Relaxed point defects in SrNb2O6 (P21/c)

Each is one defect in a periodic cell, named by the atoms that it adds and removes. Nearby atoms may have rearranged, and its site needn't be the most stable one. Unless it was free, the lattice is the bulk crystal's, which may come from another functional.

One interstitial He atom (HeNb8O24Sr4), relaxed in r2SCAN with the lattice free:
37
Lattice="7.7356 -0.0027 0.0096 -0.0629 -0.0074 11.0885 0.0649 -5.5868 -11.0848" pbc="T T T"
Nb 0.177 -5.475 -9.536
Nb 4.141 -5.431 -9.541
Sr 5.859 -5.419 -6.026
O 3.674 -4.05 -5.855
O 0.308 -4.043 -5.866
O 5.861 -3.603 -4.155
Nb 0.142 -2.956 -4.01
Nb 4.103 -3.01 -4.008
O 1.981 -2.627 -4.022
O 0.413 -4.836 -3.216
O 3.526 -4.816 -3.2
O 4.287 -2.024 -2.407
O 7.412 -2.045 -2.401
He 1.986 -3.326 -1.788
O 5.836 -5.444 -1.641
O 1.959 -0.785 -1.449
Sr 5.834 -3.024 -0.476
O 0.273 -4.403 -0.302
O 3.661 -4.402 -0.291
O 4.149 -1.268 0.254
O 7.505 -1.264 0.255
Sr 1.963 -2.622 0.487
O 5.835 -4.842 1.409
O 1.954 -0.21 1.585
O 0.383 -3.6 2.326
O 3.493 -3.634 2.347
O 4.266 -0.835 3.143
O 7.368 -0.808 3.153
O 5.798 -3.016 3.895
Nb 7.633 -2.682 3.917
Nb 3.684 -2.636 3.936
O 1.924 -2.043 4.076
O 4.12 -1.596 5.788
O 7.459 -1.596 5.786
Sr 1.923 -0.221 5.944
Nb 3.66 -0.224 9.48
Nb 7.613 -0.179 9.463
